Relaxed point defects in Y3CaInZnSe8 (R3m)

Each is one defect in a periodic cell, named by the atoms that it adds and removes. Nearby atoms may have rearranged, and its site needn't be the most stable one. Unless it was free, the lattice is the bulk crystal's, which may come from another functional.

Ca in place of one In atom (Ca9In7Se64Y24Zn8, charge -1), relaxed in r2SCAN+rVV10:
112
Lattice="-8.1935 -4.7305 -13.2393 0 -9.4611 13.2393 -8.1935 4.7305 13.2393" pbc="T T T"
Ca -8.198 -4.734 -10.83
Se -8.191 -4.726 -8.037
Se -8.196 -7.013 -4.988
Se -10.174 -3.589 -4.987
Se -6.21 -3.584 -4.986
In -8.189 -9.463 -4.225
In -12.292 -2.356 -4.226
In -4.088 -2.357 -4.227
Ca -8.192 -4.728 -3.232
Se -8.195 -9.447 -1.608
Se -10.252 -5.918 -1.588
Se -6.132 -5.92 -1.591
Se -12.279 -2.371 -1.609
Se -4.112 -2.372 -1.61
Se -8.194 -2.347 -1.591
Y -8.192 -7.041 -0.018
Y -10.194 -3.572 -0.019
Y -6.195 -3.575 -0.023
Se -2.264 -1.304 1.549
Se -8.192 -11.579 1.553
Se -10.17 -8.312 1.612
Se -6.215 -8.31 1.615
Se -12.283 -4.648 1.612
Se -4.11 -4.648 1.612
Se -14.123 -1.302 1.552
Se -10.303 -1.226 1.614
Se -6.083 -1.232 1.611
Se -8.193 -4.729 1.659
In -12.29 -7.094 2.383
In -4.09 -7.094 2.383
In -8.19 0.01 2.383
Ca -8.193 -9.44 3.375
Ca -12.271 -2.372 3.375
Ca -4.114 -2.372 3.375
Zn -8.189 -4.726 4.24
Se -10.247 -10.648 5.036
Se -6.138 -10.65 5.034
Se -12.293 -7.095 5.033
Se -8.193 -7.07 5.036
Se -4.096 -7.094 5.032
Se -10.221 -3.557 5.037
Se -6.161 -3.555 5.041
Se -14.347 -3.547 5.034
Se -2.034 -3.547 5.03
Se -12.294 0.015 5.032
Se -8.194 0.004 5.032
Se -4.091 0.016 5.03
Y -8.193 -11.778 6.629
Y -10.193 -8.305 6.599
Y -6.194 -8.308 6.596
Y -12.292 -4.671 6.599
Y -4.089 -4.67 6.598
Y -14.298 -1.202 6.626
Y -10.294 -1.206 6.595
Y -6.091 -1.202 6.598
Y -2.088 -1.203 6.622
Se -12.296 -9.356 8.224
Se -4.095 -9.357 8.225
Se -14.254 -5.968 8.224
Se -10.32 -5.956 8.231
Se -6.06 -5.961 8.227
Se -2.127 -5.963 8.227
Se -8.194 -2.263 8.227
Se -10.153 1.136 8.225
Se -6.23 1.141 8.227
Se -8.193 -9.444 8.286
Se -12.278 -2.37 8.286
Se -4.106 -2.369 8.286
In -8.188 -4.725 9.013
Ca -12.288 -7.091 10.005
Ca -4.093 -7.091 10.005
Ca -8.191 0.003 10.006
Zn -8.191 -9.452 10.864
Zn -12.285 -2.364 10.864
Zn -4.097 -2.364 10.865
Se -14.345 -8.281 11.64
Se -10.223 -8.279 11.642
Se -6.161 -8.276 11.643
Se -2.038 -8.284 11.641
Se -12.286 -4.71 11.644
Se -4.099 -4.71 11.644
Se -10.251 -1.194 11.643
Se -6.131 -1.193 11.643
Se -8.194 2.38 11.642
Se -8.194 -4.728 11.654
Y -12.287 -9.422 13.22
Y -4.1 -9.423 13.219
Y -14.306 -5.93 13.221
Y -10.297 -5.942 13.216
Y -6.088 -5.939 13.219
Y -2.079 -5.932 13.221
Y -8.191 -2.299 13.219
Y -10.212 1.165 13.219
Y -6.176 1.167 13.22
Se -8.195 -6.987 14.849
Se -12.287 -7.093 14.896
Se -4.097 -7.095 14.897
Se -10.151 -3.6 14.85
Se -6.232 -3.596 14.853
Se -8.194 0.003 14.896
Ca -8.192 -4.728 16.626
Zn -12.301 -7.096 17.476
Zn -4.082 -7.093 17.476
Zn -8.189 0.013 17.476
Se -10.257 -5.92 18.268
Se -6.128 -5.921 18.266
Se -8.193 -2.344 18.266
Y -8.192 -7.036 19.835
Y -10.192 -3.574 19.835
Y -6.196 -3.575 19.832
Se -8.193 -4.729 21.514
Zn -8.191 -4.727 24.112

Ca in place of one Y atom (Ca9In8Se64Y23Zn8, charge -1), relaxed in r2SCAN+rVV10:
112
Lattice="-8.1935 -4.7305 -13.2393 0 -9.4611 13.2393 -8.1935 4.7305 13.2393" pbc="T T T"
In -8.201 -4.706 -10.854
Se -8.201 -4.735 -8.197
Se -8.202 -6.992 -5.014
Se -10.165 -3.595 -5.005
Se -6.225 -3.595 -4.999
In -8.205 -9.45 -4.196
In -4.091 -2.364 -4.224
In -12.288 -2.347 -4.206
Ca -8.196 -4.729 -3.228
Se -8.24 -9.435 -1.601
Se -10.253 -5.912 -1.584
Se -6.118 -5.906 -1.599
Se -12.289 -2.376 -1.574
Se -4.099 -2.367 -1.584
Se -8.194 -2.342 -1.592
Y -8.169 -7.052 -0.024
Y -10.19 -3.574 -0.017
Y -6.2 -3.575 -0.018
Se -8.239 -11.737 1.635
Se -10.147 -8.338 1.612
Se -6.238 -8.281 1.639
Se -12.293 -4.634 1.618
Se -4.099 -4.62 1.618
Se -14.272 -1.25 1.63
Se -10.324 -1.241 1.616
Se -6.069 -1.23 1.617
Se -2.138 -1.235 1.62
Se -8.193 -4.724 1.66
In -12.272 -7.101 2.384
In -4.118 -7.094 2.386
In -8.208 0.013 2.378
Ca -8.168 -9.472 3.381
Ca -12.288 -2.36 3.387
Ca -4.103 -2.359 3.391
Zn -8.195 -4.739 4.236
Se -6.116 -10.661 5.047
Se -10.248 -10.647 5.039
Se -12.292 -7.097 5.032
Se -8.193 -7.083 5.036
Se -4.098 -7.09 5.043
Se -14.351 -3.553 5.035
Se -10.227 -3.559 5.034
Se -6.164 -3.554 5.036
Se -2.039 -3.553 5.033
Se -12.288 0.015 5.042
Se -8.192 -0.003 5.03
Se -4.1 0.024 5.033
Y -8.191 -11.77 6.604
Y -10.192 -8.304 6.601
Y -6.196 -8.308 6.599
Y -12.292 -4.678 6.607
Y -4.1 -4.672 6.606
Y -14.292 -1.208 6.603
Y -10.288 -1.212 6.598
Y -6.096 -1.208 6.602
Y -2.104 -1.208 6.602
Se -12.291 -9.355 8.229
Se -4.101 -9.362 8.237
Se -14.274 -5.954 8.218
Se -10.327 -5.965 8.232
Se -6.069 -5.962 8.235
Se -2.136 -5.958 8.229
Se -8.194 -2.273 8.233
Se -10.156 1.129 8.236
Se -6.218 1.137 8.237
Se -8.195 -9.46 8.284
Se -12.287 -2.36 8.273
Se -4.102 -2.362 8.285
In -8.204 -4.735 9.033
Ca -12.323 -7.075 10.026
Ca -4.098 -7.092 10.012
Ca -8.185 -0.003 10.008
Zn -8.22 -9.444 10.871
Zn -12.271 -2.378 10.868
Zn -4.086 -2.367 10.875
Se -14.337 -8.348 11.621
Se -2.041 -8.306 11.64
Se -12.229 -4.693 11.618
Se -8.198 2.369 11.649
Se -10.246 -8.275 11.659
Se -6.163 -8.287 11.651
Se -8.184 -4.729 11.665
Se -4.102 -4.717 11.653
Se -10.244 -1.179 11.652
Se -6.127 -1.192 11.653
Y -12.324 -9.38 13.236
Y -4.099 -9.403 13.224
Y -2.076 -5.956 13.21
Ca -14.296 -5.934 13.222
Y -10.33 -5.923 13.233
Y -6.093 -5.941 13.223
Y -8.193 -2.311 13.225
Y -10.193 1.157 13.226
Y -6.195 1.157 13.221
Se -12.234 -7.127 14.932
Se -4.101 -7.1 14.899
Se -8.186 -6.989 14.852
Se -10.152 -3.576 14.87
Se -6.222 -3.593 14.861
Se -8.194 0.001 14.905
Ca -8.194 -4.731 16.626
Zn -12.273 -7.101 17.458
Zn -4.084 -7.084 17.476
Zn -8.196 0.005 17.485
Se -10.249 -5.92 18.285
Se -6.127 -5.92 18.274
Se -8.195 -2.348 18.271
Y -8.188 -7.044 19.842
Y -10.195 -3.572 19.843
Y -6.195 -3.572 19.842
Se -8.197 -4.736 21.513
Zn -8.17 -4.736 24.108

One Ca vacancy (Ca7In8Se64Y24Zn8, charge -2), relaxed in r2SCAN+rVV10:
111
Lattice="-8.1935 -4.7305 -13.2393 0 -9.4611 13.2393 -8.1935 4.7305 13.2393" pbc="T T T"
In -8.189 -4.727 -10.75
Se -8.196 -4.73 -8.121
Y -10.263 -5.925 -6.468
Y -6.128 -5.921 -6.46
Y -8.193 -2.346 -6.46
Se -8.201 -6.868 -4.757
Se -10.051 -3.667 -4.757
Se -6.33 -3.655 -4.757
In -8.19 -9.367 -4.299
In -12.209 -2.408 -4.3
In -4.169 -2.406 -4.3
Se -10.277 -5.933 -1.655
Se -6.113 -5.932 -1.661
Se -8.194 -2.328 -1.663
Se -8.195 -9.519 -1.614
Se -12.343 -2.335 -1.614
Se -4.045 -2.334 -1.614
Y -8.193 -7.01 -0.189
Y -10.169 -3.589 -0.191
Y -6.218 -3.59 -0.194
Se -8.196 -11.743 1.635
Se -10.114 -8.314 1.601
Se -6.271 -8.307 1.604
Se -8.192 -4.729 1.57
Se -12.257 -4.6 1.6
Se -4.137 -4.6 1.6
Se -10.331 -1.277 1.602
Se -6.053 -1.282 1.599
Se -14.268 -1.226 1.634
Se -2.115 -1.22 1.638
In -12.244 -7.068 2.348
In -4.137 -7.067 2.348
In -8.19 -0.049 2.348
Ca -8.193 -9.481 3.412
Ca -12.307 -2.354 3.411
Ca -4.078 -2.354 3.411
Zn -8.193 -4.73 4.141
Se -12.287 -7.092 5.015
Se -8.195 -7.07 5.022
Se -4.104 -7.093 5.016
Se -10.221 -3.562 5.022
Se -6.166 -3.56 5.023
Se -8.197 -0.006 5.015
Se -10.227 -10.688 5.097
Se -6.159 -10.689 5.095
Se -14.37 -3.513 5.097
Se -2.018 -3.516 5.093
Se -12.336 0.011 5.094
Se -4.054 0.011 5.092
Y -10.193 -8.305 6.601
Y -6.198 -8.308 6.598
Y -12.289 -4.673 6.601
Y -4.098 -4.674 6.601
Y -10.294 -1.213 6.598
Y -6.097 -1.211 6.6
Se -12.298 -9.361 8.232
Se -4.096 -9.361 8.23
Se -14.257 -5.967 8.232
Se -10.323 -5.959 8.243
Se -6.063 -5.965 8.241
Se -2.127 -5.96 8.232
Se -8.198 -2.266 8.241
Se -10.156 1.135 8.229
Se -6.227 1.139 8.231
Se -8.195 -9.403 8.308
Se -12.241 -2.395 8.307
Se -4.148 -2.395 8.306
In -8.191 -4.728 9.028
Ca -12.296 -7.098 10.015
Ca -4.087 -7.098 10.013
Ca -8.192 0.012 10.013
Zn -8.191 -9.482 10.929
Zn -4.079 -2.353 10.926
Zn -12.307 -2.35 10.928
Se -14.35 -8.284 11.67
Se -10.239 -8.27 11.671
Se -6.143 -8.268 11.672
Se -2.033 -8.286 11.667
Se -12.281 -4.73 11.671
Se -8.196 -4.731 11.677
Se -4.107 -4.732 11.669
Se -10.232 -1.185 11.672
Se -6.154 -1.189 11.669
Se -8.193 2.383 11.667
Y -12.286 -9.417 13.236
Y -4.097 -9.417 13.236
Y -14.299 -5.929 13.236
Y -10.298 -5.946 13.246
Y -6.091 -5.943 13.249
Y -2.089 -5.932 13.232
Y -8.193 -2.302 13.249
Y -10.204 1.161 13.236
Y -6.183 1.158 13.232
Se -12.301 -7.102 14.926
Se -4.086 -7.101 14.926
Se -8.196 -7.011 14.871
Se -10.171 -3.592 14.871
Se -6.213 -3.587 14.872
Se -8.193 0.012 14.926
Ca -8.192 -4.729 16.634
Zn -12.319 -7.112 17.525
Zn -4.067 -7.112 17.526
Zn -8.193 0.035 17.526
Se -10.259 -5.923 18.276
Se -6.126 -5.924 18.274
Se -8.194 -2.343 18.274
Y -8.192 -7.048 19.842
Y -10.201 -3.569 19.842
Y -6.187 -3.572 19.839
Se -8.194 -4.731 21.517
Zn -8.191 -4.728 24.115
